Relaxed structures from a DFT study of the etch step (*O)2Si(OH)2 + H2O(g) → (*O)Si(OH)3 + *OH (H2O breaking the Si-O back bond; once the site has reacted with 1 H2O) on amorphous SiO2 with 4.1 OH per nm²

They can include metastable forms, forms that only their symmetry keeps from distorting, and reference structures, such as a clean host or a free molecule. Many lattices were held, and may come from another functional. Learned potentials proposed many of the starting structures, and made any amorphous part.

A slab (16 H, 62 O and 29 Si atoms), relaxed in r2SCAN+rVV10 with the first 34 atoms held:
107
Lattice="12.0481 0 0 -0.1842 12.0409 0 0 0 25" pbc="T T F"
H 6.495 8.504 6
H 1.397 2.37 6.221
H 5.891 4.253 6.189
H 11.44 11.547 6.235
O 0.269 11.591 6.618
O 0.771 2.226 6.933
O 8.161 3.645 7.092
H 10.633 4.226 7.212
Si 6.606 3.958 7.436
Si 6.571 8.685 7.449
Si 0.771 0.764 7.654
O 7.192 10.182 7.744
H 2.94 4.14 7.884
Si 9.444 3.98 8.027
O 5.941 2.668 8.148
O 7.549 7.546 8.092
O 5.076 8.57 8.086
O 2.237 0.405 8.21
O 6.488 5.182 8.481
O 9.145 0.083 8.704
O 11.695 0.874 8.784
O 9.067 5.368 8.81
O 3.884 10.753 8.875
O 9.703 2.679 8.951
Si 7.654 6.183 8.968
Si 7.948 10.878 9.001
Si 3.326 0.06 9.347
Si 10.2 1.178 9.301
Si 4.285 9.267 9.312
O 8.806 9.659 9.647
O 2.968 8.441 9.835
O 6.863 11.426 10.101
O 5.329 9.28 10.562
O 2.308 11.819 10.685
Si 2.971 4.273 9.348
O 3.001 5.871 9.483
Si 5.355 2.51 9.645
O 4.478 1.15 9.66
O 4.334 3.703 10.009
O 1.737 3.589 10.186
O 7.356 6.43 10.547
Si 2.874 7.018 10.585
O 6.611 2.631 10.652
O 10.275 1.051 10.904
Si 9.249 9.502 11.203
O 1.455 6.752 11.328
O 10.789 9.896 11.413
O 4.164 7.039 11.579
O 11.709 3.107 11.745
Si 1.27 3.25 11.708
O 9.016 8.006 11.737
Si 7.137 11.519 11.715
O 9.03 3.15 11.899
Si 4.983 8.418 11.919
Si 10.375 2.219 12.029
Si 7.53 2.506 11.976
Si 7.683 7.115 11.974
Si 2.032 0.258 12.146
O 8.32 10.492 12.074
O 7.829 0.934 12.166
O 2.007 1.894 12.258
O 0.349 11.761 12.294
O 6.434 8.033 12.484
O 1.704 4.503 12.691
Si 11.615 10.41 12.697
O 5.896 11.25 12.724
Si 1.217 6.073 12.782
O 3.991 9.258 12.874
O 0.572 9.207 13.092
O 6.713 3.066 13.244
O 7.977 6.115 13.203
O 11.735 6.121 13.331
O 2.776 11.626 13.293
O 10.477 1.536 13.478
O 2.043 7.044 13.804
O 10.659 10.888 13.917
Si 3.427 10.291 13.985
H 2.616 3.583 14.343
Si 1.288 8.414 14.322
Si 5.99 11.446 14.365
Si 10.74 0.345 14.554
H 2.93 2.115 14.615
O 6.173 0.967 14.755
Si 6.607 2.521 14.78
Si 8.194 6.532 14.777
Si 11.323 6.524 14.871
O 2.365 9.465 14.909
O 4.626 10.785 14.931
O 2.987 2.992 15.014
O 9.766 6.854 14.977
O 7.249 10.644 14.975
H 7.384 8.689 15.061
H 8.046 11.164 15.23
O 0.123 0.608 15.282
O 7.275 7.748 15.272
O 0.121 7.867 15.309
H 4.625 3.364 15.425
O 8.068 2.569 15.511
O 9.463 0.301 15.558
O 5.59 3.458 15.606
H 8.986 1.16 15.659
H 0.285 1.463 15.689
H 8.355 3.487 15.684
O 7.841 5.242 15.711
O 11.753 5.242 15.773
H 6.902 5.063 15.879
H 11.747 5.34 16.728

A slab (16 H, 62 O and 29 Si atoms), relaxed in r2SCAN+rVV10 with the first 34 atoms held:
107
Lattice="12.0481 0 0 -0.1842 12.0409 0 0 0 25" pbc="T T F"
H 6.495 8.504 6
H 1.397 2.37 6.221
H 5.891 4.253 6.189
H 11.44 11.547 6.235
O 0.269 11.591 6.618
O 0.771 2.226 6.933
O 8.161 3.645 7.092
H 10.633 4.226 7.212
Si 6.606 3.958 7.436
Si 6.571 8.685 7.449
Si 0.771 0.764 7.654
O 7.192 10.182 7.744
H 2.94 4.14 7.884
Si 9.444 3.98 8.027
O 5.941 2.668 8.148
O 7.549 7.546 8.092
O 5.076 8.57 8.086
O 2.237 0.405 8.21
O 6.488 5.182 8.481
O 9.145 0.083 8.704
O 11.695 0.874 8.784
O 9.067 5.368 8.81
O 3.884 10.753 8.875
O 9.703 2.679 8.951
Si 7.654 6.183 8.968
Si 7.948 10.878 9.001
Si 3.326 0.06 9.347
Si 10.2 1.178 9.301
Si 4.285 9.267 9.312
O 8.806 9.659 9.647
O 2.968 8.441 9.835
O 6.863 11.426 10.101
O 5.329 9.28 10.562
O 2.308 11.819 10.685
Si 2.964 4.267 9.355
O 2.983 5.863 9.493
Si 5.348 2.511 9.63
O 4.485 1.149 9.664
O 4.342 3.708 10.02
O 1.749 3.552 10.184
O 7.349 6.434 10.542
O 6.64 2.662 10.604
Si 2.866 7.019 10.591
O 10.246 1.043 10.905
Si 9.269 9.514 11.2
O 1.457 6.772 11.349
O 10.821 9.872 11.391
O 4.178 7.026 11.561
O 11.729 3.076 11.747
Si 1.295 3.238 11.725
O 8.996 8.027 11.741
Si 7.133 11.511 11.723
Si 7.566 2.522 11.915
O 9.06 3.132 11.948
Si 4.979 8.412 11.915
Si 7.675 7.123 11.969
Si 10.414 2.182 12.054
O 8.379 10.556 12.056
Si 2.054 0.249 12.161
O 7.727 0.962 12.19
O 2.025 1.878 12.261
O 0.383 11.724 12.33
O 6.429 8.035 12.492
O 1.711 4.51 12.661
Si 11.64 10.365 12.693
H 5.693 3.473 12.787
Si 1.236 6.066 12.802
O 5.941 11.176 12.767
O 3.973 9.239 12.859
O 6.595 3.251 13.082
O 0.586 9.158 13.088
O 7.949 6.077 13.164
O 2.829 11.625 13.291
O 11.768 6.123 13.375
O 10.541 1.469 13.476
O 2.084 7.032 13.812
O 10.653 10.818 13.893
Si 3.433 10.269 13.986
H 4.187 1.813 14.289
Si 1.312 8.387 14.33
O 4.696 2.625 14.367
Si 6.04 11.305 14.423
Si 10.688 0.257 14.56
Si 8.259 6.493 14.727
O 9.738 7.158 14.741
Si 6.335 2.43 14.805
O 8.04 2.43 14.825
O 6.312 0.789 14.894
Si 11.245 6.613 14.863
O 2.36 9.467 14.909
H 8.438 3.305 14.964
O 7.248 10.403 15.002
O 4.639 10.695 14.95
H 7.214 8.452 15.208
H 8.049 10.92 15.248
H 8.795 1.079 15.323
O 7.163 7.489 15.344
O 0.167 7.845 15.338
O 0.01 0.468 15.407
O 9.338 0.249 15.453
O 8.345 5.128 15.614
O 11.332 5.383 15.91
H 0.077 1.227 15.99
H 7.517 4.734 15.97
O 6.235 3.521 16.061
H 5.326 3.793 16.226
H 10.477 5.07 16.231

A slab (16 H, 62 O and 29 Si atoms), relaxed in r2SCAN+rVV10 with the first 34 atoms held:
107
Lattice="12.0481 0 0 -0.1842 12.0409 0 0 0 25" pbc="T T F"
H 6.495 8.504 6
H 1.397 2.37 6.221
H 5.891 4.253 6.189
H 11.44 11.547 6.235
O 0.269 11.591 6.618
O 0.771 2.226 6.933
O 8.161 3.645 7.092
H 10.633 4.226 7.212
Si 6.606 3.958 7.436
Si 6.571 8.685 7.449
Si 0.771 0.764 7.654
O 7.192 10.182 7.744
H 2.94 4.14 7.884
Si 9.444 3.98 8.027
O 5.941 2.668 8.148
O 7.549 7.546 8.092
O 5.076 8.57 8.086
O 2.237 0.405 8.21
O 6.488 5.182 8.481
O 9.145 0.083 8.704
O 11.695 0.874 8.784
O 9.067 5.368 8.81
O 3.884 10.753 8.875
O 9.703 2.679 8.951
Si 7.654 6.183 8.968
Si 7.948 10.878 9.001
Si 3.326 0.06 9.347
Si 10.2 1.178 9.301
Si 4.285 9.267 9.312
O 8.806 9.659 9.647
O 2.968 8.441 9.835
O 6.863 11.426 10.101
O 5.329 9.28 10.562
O 2.308 11.819 10.685
Si 2.943 4.264 9.349
O 2.958 5.862 9.488
Si 5.34 2.52 9.639
O 4.48 1.151 9.66
O 4.316 3.707 10.004
O 1.719 3.554 10.18
O 7.363 6.476 10.531
Si 2.867 7.018 10.585
O 6.59 2.668 10.651
O 10.255 1.028 10.905
Si 9.287 9.549 11.195
O 1.456 6.784 11.349
O 10.838 9.915 11.383
O 4.18 7.022 11.553
Si 1.293 3.227 11.725
Si 7.146 11.534 11.716
O 11.733 3.033 11.801
O 9.02 8.071 11.757
O 9.049 3.135 11.88
Si 4.993 8.399 11.912
Si 10.373 2.181 12.044
Si 7.527 2.556 11.964
Si 7.708 7.147 11.956
O 8.412 10.6 12.051
Si 2.068 0.259 12.16
O 7.701 0.978 12.192
O 2.062 1.888 12.263
O 0.377 11.779 12.338
O 6.439 8.014 12.507
O 1.707 4.508 12.656
Si 11.647 10.411 12.688
Si 1.224 6.059 12.784
O 5.969 11.116 12.755
O 3.993 9.211 12.882
O 8.062 6.076 13.091
O 0.595 9.199 13.074
O 6.866 3.333 13.224
O 11.74 6.097 13.338
O 2.816 11.588 13.281
O 10.385 1.485 13.495
H 6.042 3.061 13.657
O 2.036 7.029 13.823
O 10.672 10.845 13.91
Si 3.427 10.25 13.984
Si 1.276 8.399 14.318
Si 6.074 11.205 14.396
H 7.712 4.125 14.472
Si 10.672 0.288 14.561
Si 8.269 6.187 14.704
O 6.437 0.708 14.829
Si 11.331 6.491 14.877
O 2.352 9.449 14.916
O 9.757 6.756 15.013
O 7.238 10.258 15.001
O 4.639 10.693 14.951
O 8.088 4.649 15.222
H 8.058 10.744 15.232
O 0.085 7.869 15.29
H 7.237 8.098 15.317
O -0.002 0.646 15.354
H 0.227 1.575 15.44
O 7.192 7.137 15.435
O 9.386 0.103 15.534
O 5.404 2.92 15.53
O 11.812 5.236 15.793
H 8.967 0.897 15.923
H 5.357 3.741 16.028
Si 6.351 1.708 16.099
H 8.08 3.134 16.209
O 7.843 2.228 16.493
H 11.629 5.277 16.735
H 5.021 0.383 17.316
O 5.777 0.968 17.418

A slab (16 H, 62 O and 29 Si atoms), relaxed in r2SCAN+rVV10 with the first 34 atoms held:
107
Lattice="12.0481 0 0 -0.1842 12.0409 0 0 0 25" pbc="T T F"
H 6.495 8.504 6
H 1.397 2.37 6.221
H 5.891 4.253 6.189
H 11.44 11.547 6.235
O 0.269 11.591 6.618
O 0.771 2.226 6.933
O 8.161 3.645 7.092
H 10.633 4.226 7.212
Si 6.606 3.958 7.436
Si 6.571 8.685 7.449
Si 0.771 0.764 7.654
O 7.192 10.182 7.744
H 2.94 4.14 7.884
Si 9.444 3.98 8.027
O 5.941 2.668 8.148
O 7.549 7.546 8.092
O 5.076 8.57 8.086
O 2.237 0.405 8.21
O 6.488 5.182 8.481
O 9.145 0.083 8.704
O 11.695 0.874 8.784
O 9.067 5.368 8.81
O 3.884 10.753 8.875
O 9.703 2.679 8.951
Si 7.654 6.183 8.968
Si 7.948 10.878 9.001
Si 3.326 0.06 9.347
Si 10.2 1.178 9.301
Si 4.285 9.267 9.312
O 8.806 9.659 9.647
O 2.968 8.441 9.835
O 6.863 11.426 10.101
O 5.329 9.28 10.562
O 2.308 11.819 10.685
Si 2.973 4.273 9.344
O 2.997 5.87 9.481
Si 5.354 2.51 9.645
O 4.479 1.15 9.66
O 4.335 3.705 10.009
O 1.737 3.577 10.166
O 7.355 6.425 10.546
Si 2.872 7.018 10.583
O 6.607 2.632 10.66
O 10.274 1.051 10.905
Si 9.249 9.499 11.203
O 1.45 6.76 11.323
O 10.787 9.899 11.42
O 4.167 7.033 11.571
O 11.708 3.112 11.732
Si 1.273 3.248 11.69
O 9.017 8.002 11.732
Si 7.134 11.513 11.715
O 9.029 3.143 11.913
Si 4.986 8.41 11.917
Si 10.381 2.222 12.024
Si 7.528 2.499 11.982
Si 7.686 7.109 11.974
Si 2.036 0.257 12.149
O 8.318 10.488 12.076
O 7.829 0.928 12.169
O 1.997 1.892 12.251
O 0.353 11.754 12.315
O 6.438 8.028 12.48
O 1.706 4.505 12.664
Si 11.619 10.399 12.705
O 5.895 11.244 12.726
Si 1.218 6.075 12.776
O 3.999 9.243 12.881
O 0.563 9.193 13.108
O 7.978 6.105 13.197
O 6.711 3.05 13.259
O 2.776 11.605 13.283
O 11.755 6.114 13.353
O 10.511 1.538 13.474
O 2.064 7.04 13.79
O 10.661 10.883 13.929
Si 3.424 10.278 13.982
Si 1.291 8.389 14.33
Si 5.987 11.421 14.37
Si 10.709 0.346 14.546
H 1.626 3.541 14.475
O 6.205 0.94 14.771
Si 6.63 2.492 14.788
Si 8.219 6.533 14.768
Si 11.307 6.503 14.906
O 9.769 6.948 14.918
O 2.357 9.462 14.91
O 4.617 10.778 14.934
O 7.232 10.595 14.978
H 7.336 8.642 15.092
H 8.033 11.11 15.226
O 0.046 0.767 15.323
H 0.914 2.48 15.341
O 7.24 7.695 15.283
O 0.149 7.832 15.328
O 1.337 3.357 15.379
O 9.43 0.269 15.538
O 8.079 2.557 15.531
H 4.666 3.411 15.456
O 5.608 3.419 15.642
H 8.975 1.133 15.692
H 8.384 3.475 15.686
O 7.921 5.221 15.694
H 0.17 4.59 15.756
O 11.513 5.264 15.896
H 7.011 5.129 16.007
H 0.311 0.219 16.069

A slab (16 H, 62 O and 29 Si atoms), relaxed in r2SCAN+rVV10 with the first 34 atoms held:
107
Lattice="12.0481 0 0 -0.1842 12.0409 0 0 0 25" pbc="T T F"
H 6.495 8.504 6
H 1.397 2.37 6.221
H 5.891 4.253 6.189
H 11.44 11.547 6.235
O 0.269 11.591 6.618
O 0.771 2.226 6.933
O 8.161 3.645 7.092
H 10.633 4.226 7.212
Si 6.606 3.958 7.436
Si 6.571 8.685 7.449
Si 0.771 0.764 7.654
O 7.192 10.182 7.744
H 2.94 4.14 7.884
Si 9.444 3.98 8.027
O 5.941 2.668 8.148
O 7.549 7.546 8.092
O 5.076 8.57 8.086
O 2.237 0.405 8.21
O 6.488 5.182 8.481
O 9.145 0.083 8.704
O 11.695 0.874 8.784
O 9.067 5.368 8.81
O 3.884 10.753 8.875
O 9.703 2.679 8.951
Si 7.654 6.183 8.968
Si 7.948 10.878 9.001
Si 3.326 0.06 9.347
Si 10.2 1.178 9.301
Si 4.285 9.267 9.312
O 8.806 9.659 9.647
O 2.968 8.441 9.835
O 6.863 11.426 10.101
O 5.329 9.28 10.562
O 2.308 11.819 10.685
Si 2.976 4.269 9.344
O 3.001 5.867 9.474
Si 5.356 2.508 9.646
O 4.478 1.15 9.659
O 4.338 3.703 10.01
O 1.739 3.579 10.171
O 7.361 6.43 10.548
Si 2.876 7.015 10.574
O 6.612 2.624 10.656
O 10.272 1.05 10.905
Si 9.243 9.504 11.205
O 1.449 6.761 11.307
O 10.779 9.914 11.421
O 4.167 7.027 11.566
O 11.707 3.113 11.725
Si 1.27 3.243 11.692
O 9.017 8.009 11.742
Si 7.125 11.513 11.716
O 9.025 3.142 11.909
Si 4.984 8.407 11.914
Si 10.378 2.223 12.023
Si 7.524 2.498 11.986
Si 7.689 7.11 11.978
Si 2.037 0.257 12.15
O 8.305 10.485 12.078
O 7.82 0.925 12.18
O 2.003 1.893 12.253
O 0.352 11.764 12.314
O 6.432 8.019 12.486
O 1.705 4.509 12.663
Si 11.604 10.419 12.708
O 5.877 11.238 12.714
Si 1.208 6.078 12.754
O 3.983 9.231 12.872
O 0.544 9.203 13.105
O 6.704 3.063 13.25
O 7.994 6.107 13.2
O 11.738 6.122 13.319
O 2.773 11.6 13.285
O 10.511 1.546 13.472
O 2.041 7.037 13.785
O 10.645 10.905 13.927
Si 3.418 10.268 13.977
H 2.521 3.779 14.288
Si 1.273 8.395 14.317
Si 5.964 11.438 14.357
Si 10.718 0.369 14.559
O 6.107 0.959 14.736
Si 6.535 2.512 14.779
Si 8.209 6.487 14.785
Si 11.356 6.453 14.896
O 2.347 9.452 14.904
O 4.617 10.749 14.93
O 9.791 6.696 15.028
H 7.448 8.68 15.028
O 7.236 10.656 14.965
O 2.747 3.471 15.18
H 8.029 11.186 15.215
O 0.059 0.765 15.326
H 2.297 2.621 15.26
O 7.352 7.748 15.276
O 0.126 7.826 15.311
H 4.524 3.434 15.4
O 9.431 0.307 15.547
O 7.968 2.543 15.567
O 5.492 3.454 15.566
H 8.953 1.163 15.681
O 7.759 5.214 15.695
H 8.262 3.457 15.753
H 6.811 5.078 15.844
O 11.759 5.21 15.848
H 0.636 4.967 15.963
H 0.235 0.299 16.149

A slab (16 H, 62 O and 29 Si atoms), relaxed in r2SCAN+rVV10 with the first 34 atoms held:
107
Lattice="12.0481 0 0 -0.1842 12.0409 0 0 0 25" pbc="T T F"
H 6.495 8.504 6
H 1.397 2.37 6.221
H 5.891 4.253 6.189
H 11.44 11.547 6.235
O 0.269 11.591 6.618
O 0.771 2.226 6.933
O 8.161 3.645 7.092
H 10.633 4.226 7.212
Si 6.606 3.958 7.436
Si 6.571 8.685 7.449
Si 0.771 0.764 7.654
O 7.192 10.182 7.744
H 2.94 4.14 7.884
Si 9.444 3.98 8.027
O 5.941 2.668 8.148
O 7.549 7.546 8.092
O 5.076 8.57 8.086
O 2.237 0.405 8.21
O 6.488 5.182 8.481
O 9.145 0.083 8.704
O 11.695 0.874 8.784
O 9.067 5.368 8.81
O 3.884 10.753 8.875
O 9.703 2.679 8.951
Si 7.654 6.183 8.968
Si 7.948 10.878 9.001
Si 3.326 0.06 9.347
Si 10.2 1.178 9.301
Si 4.285 9.267 9.312
O 8.806 9.659 9.647
O 2.968 8.441 9.835
O 6.863 11.426 10.101
O 5.329 9.28 10.562
O 2.308 11.819 10.685
Si 2.972 4.273 9.349
O 3.004 5.871 9.486
Si 5.354 2.509 9.645
O 4.479 1.149 9.661
O 4.334 3.702 10.01
O 1.737 3.59 10.187
O 7.356 6.43 10.547
Si 2.874 7.019 10.587
O 6.612 2.634 10.651
O 10.276 1.05 10.904
Si 9.249 9.501 11.203
O 1.454 6.756 11.329
O 10.791 9.894 11.411
O 4.162 7.041 11.583
O 11.711 3.103 11.749
Si 1.271 3.251 11.71
O 9.015 8.007 11.74
Si 7.138 11.519 11.715
O 9.034 3.149 11.897
Si 4.982 8.42 11.921
Si 10.376 2.216 12.03
Si 7.533 2.507 11.973
Si 7.681 7.115 11.975
Si 2.033 0.26 12.146
O 8.322 10.493 12.074
O 7.831 0.935 12.162
O 2.011 1.896 12.259
O 0.349 11.764 12.294
O 6.433 8.034 12.484
O 1.701 4.508 12.691
Si 11.62 10.409 12.692
O 5.9 11.25 12.727
Si 1.214 6.078 12.783
O 3.995 9.261 12.878
O 0.581 9.21 13.084
O 6.718 3.066 13.243
O 7.97 6.113 13.203
O 11.732 6.129 13.329
O 2.779 11.628 13.291
O 10.477 1.531 13.478
O 2.042 7.046 13.807
O 10.661 10.882 13.911
Si 3.428 10.295 13.986
H 2.639 3.644 14.332
Si 1.29 8.419 14.32
Si 5.993 11.446 14.369
Si 10.743 0.338 14.551
H 2.966 2.174 14.566
O 6.183 0.968 14.757
Si 6.622 2.52 14.779
Si 8.191 6.526 14.778
Si 11.318 6.536 14.868
O 2.365 9.47 14.909
O 4.627 10.79 14.934
O 3.025 3.041 14.985
O 9.761 6.865 14.968
O 7.248 10.639 14.981
H 7.371 8.674 15.067
H 8.049 11.156 15.232
O 0.128 0.598 15.277
O 7.265 7.733 15.281
O 0.116 7.88 15.304
H 4.653 3.398 15.417
O 8.088 2.562 15.502
O 9.47 0.291 15.559
O 5.618 3.465 15.612
H 8.993 1.151 15.658
H 0.279 1.441 15.711
H 8.379 3.478 15.677
O 7.855 5.231 15.708
O 11.747 5.259 15.778
H 6.918 5.034 15.874
H 11.776 5.372 16.73

A slab (16 H, 62 O and 29 Si atoms), relaxed in r2SCAN+rVV10 with the first 34 atoms held:
107
Lattice="12.0481 0 0 -0.1842 12.0409 0 0 0 25" pbc="T T F"
H 6.495 8.504 6
H 1.397 2.37 6.221
H 5.891 4.253 6.189
H 11.44 11.547 6.235
O 0.269 11.591 6.618
O 0.771 2.226 6.933
O 8.161 3.645 7.092
H 10.633 4.226 7.212
Si 6.606 3.958 7.436
Si 6.571 8.685 7.449
Si 0.771 0.764 7.654
O 7.192 10.182 7.744
H 2.94 4.14 7.884
Si 9.444 3.98 8.027
O 5.941 2.668 8.148
O 7.549 7.546 8.092
O 5.076 8.57 8.086
O 2.237 0.405 8.21
O 6.488 5.182 8.481
O 9.145 0.083 8.704
O 11.695 0.874 8.784
O 9.067 5.368 8.81
O 3.884 10.753 8.875
O 9.703 2.679 8.951
Si 7.654 6.183 8.968
Si 7.948 10.878 9.001
Si 3.326 0.06 9.347
Si 10.2 1.178 9.301
Si 4.285 9.267 9.312
O 8.806 9.659 9.647
O 2.968 8.441 9.835
O 6.863 11.426 10.101
O 5.329 9.28 10.562
O 2.308 11.819 10.685
Si 2.971 4.273 9.349
O 3.002 5.87 9.485
Si 5.354 2.51 9.645
O 4.479 1.149 9.66
O 4.334 3.702 10.009
O 1.737 3.588 10.186
O 7.355 6.429 10.546
Si 2.873 7.019 10.586
O 6.611 2.635 10.653
O 10.276 1.049 10.904
Si 9.249 9.5 11.203
O 1.452 6.757 11.326
O 10.792 9.889 11.41
O 4.162 7.041 11.581
O 11.71 3.103 11.747
Si 1.27 3.25 11.709
O 9.013 8.006 11.74
Si 7.138 11.518 11.715
O 9.033 3.148 11.899
Si 4.981 8.42 11.92
Si 10.376 2.214 12.031
Si 7.532 2.506 11.975
Si 7.679 7.114 11.975
Si 2.033 0.258 12.146
O 8.323 10.493 12.074
O 7.829 0.934 12.163
O 2.008 1.895 12.26
O 0.349 11.76 12.293
O 6.433 8.034 12.484
O 1.699 4.509 12.689
Si 11.62 10.405 12.691
O 5.901 11.247 12.727
Si 1.211 6.078 12.779
O 3.994 9.259 12.878
O 0.582 9.207 13.086
O 6.718 3.064 13.247
O 7.967 6.111 13.202
O 11.729 6.132 13.323
O 2.777 11.625 13.292
O 10.478 1.529 13.479
O 2.041 7.043 13.804
O 10.661 10.877 13.91
Si 3.428 10.293 13.987
H 2.652 3.661 14.322
Si 1.291 8.415 14.321
Si 5.995 11.441 14.369
Si 10.743 0.333 14.549
H 2.96 2.186 14.556
O 6.194 0.961 14.76
Si 6.629 2.515 14.782
Si 8.189 6.529 14.776
Si 11.31 6.539 14.86
O 2.366 9.467 14.91
O 4.627 10.788 14.933
O 3.032 3.053 14.974
O 9.757 6.887 14.956
O 7.247 10.629 14.983
H 7.358 8.669 15.071
H 8.049 11.145 15.231
O 0.128 0.594 15.274
O 7.254 7.727 15.283
O 0.119 7.872 15.306
H 4.663 3.397 15.42
O 8.098 2.559 15.498
O 9.469 0.284 15.555
O 5.627 3.457 15.62
H 8.995 1.145 15.659
H 0.289 1.449 15.682
H 8.392 3.475 15.669
O 7.872 5.231 15.709
O 11.719 5.251 15.764
H 6.937 5.032 15.884
H 11.711 5.348 16.719

A slab (16 H, 62 O and 29 Si atoms), relaxed in r2SCAN+rVV10 with the first 34 atoms held:
107
Lattice="12.0481 0 0 -0.1842 12.0409 0 0 0 25" pbc="T T F"
H 6.495 8.504 6
H 1.397 2.37 6.221
H 5.891 4.253 6.189
H 11.44 11.547 6.236
O 0.269 11.59 6.618
O 0.771 2.226 6.933
O 8.161 3.645 7.092
H 10.634 4.226 7.212
Si 6.606 3.958 7.436
Si 6.571 8.685 7.449
Si 0.771 0.764 7.654
O 7.192 10.182 7.744
H 2.94 4.14 7.884
Si 9.444 3.98 8.027
O 5.941 2.668 8.148
O 7.549 7.546 8.092
O 5.076 8.57 8.086
O 2.237 0.405 8.21
O 6.488 5.182 8.481
O 9.145 0.083 8.704
O 11.695 0.874 8.784
O 9.067 5.368 8.81
O 3.884 10.753 8.875
O 9.703 2.679 8.951
Si 7.654 6.183 8.968
Si 7.948 10.878 9
Si 3.326 0.06 9.346
Si 10.2 1.178 9.301
Si 4.285 9.267 9.312
O 8.806 9.659 9.647
O 2.968 8.441 9.835
O 6.863 11.426 10.101
O 5.329 9.28 10.562
O 2.308 11.819 10.685
Si 2.949 4.261 9.355
O 2.96 5.859 9.493
Si 5.35 2.515 9.637
O 4.481 1.148 9.664
O 4.317 3.696 10.016
O 1.719 3.566 10.195
O 7.366 6.471 10.526
O 6.65 2.664 10.574
Si 2.866 7.019 10.585
O 10.242 1.022 10.904
Si 9.288 9.558 11.196
O 1.455 6.787 11.355
O 10.848 9.886 11.393
O 4.169 7.026 11.559
Si 1.274 3.236 11.732
Si 7.156 11.56 11.719
O 11.721 3.021 11.799
O 8.99 8.09 11.781
Si 7.5 2.595 11.948
O 9.045 3.123 11.907
Si 4.997 8.393 11.913
Si 7.709 7.119 11.955
O 8.453 10.654 12.04
Si 10.362 2.163 12.056
Si 2.071 0.26 12.162
O 7.633 1.013 12.22
O 2.073 1.902 12.273
O 0.378 11.784 12.324
O 6.426 7.954 12.514
O 1.675 4.515 12.681
Si 11.647 10.419 12.692
Si 1.23 6.083 12.799
O 6.032 11.06 12.781
O 4.025 9.218 12.902
O 6.697 3.409 13.062
O 8.091 6.008 13.053
O 0.615 9.222 13.091
O 2.826 11.593 13.275
O 11.751 6.158 13.37
O 10.404 1.453 13.495
H 3.665 2.452 13.533
O 2.059 7.046 13.832
O 10.667 10.86 13.909
O 4.479 2.25 14.005
Si 3.477 10.287 13.99
Si 5.625 3.351 14.283
Si 1.325 8.433 14.323
Si 6.206 10.968 14.42
O 4.995 4.811 14.543
Si 10.771 0.319 14.598
Si 8.359 6.141 14.647
H 5.55 5.553 14.827
O 7.117 9.672 14.836
Si 11.27 6.638 14.866
O 9.71 7.032 14.86
O 2.398 9.481 14.923
H 8.07 9.819 14.87
O 4.695 10.73 14.949
O 7.111 0.194 15.104
O 0.186 0.735 15.183
H 6.907 7.762 15.183
H 6.733 1.097 15.257
O 8.558 4.66 15.299
O 0.142 7.912 15.32
O 7.073 6.818 15.365
H 8.745 0.249 15.59
O 6.439 2.719 15.567
H 7.267 3.203 15.73
H 9.429 4.516 15.699
O 9.703 0.277 15.795
O 11.356 5.391 15.916
H 0.436 0.371 16.036
H 0.15 4.957 16.079
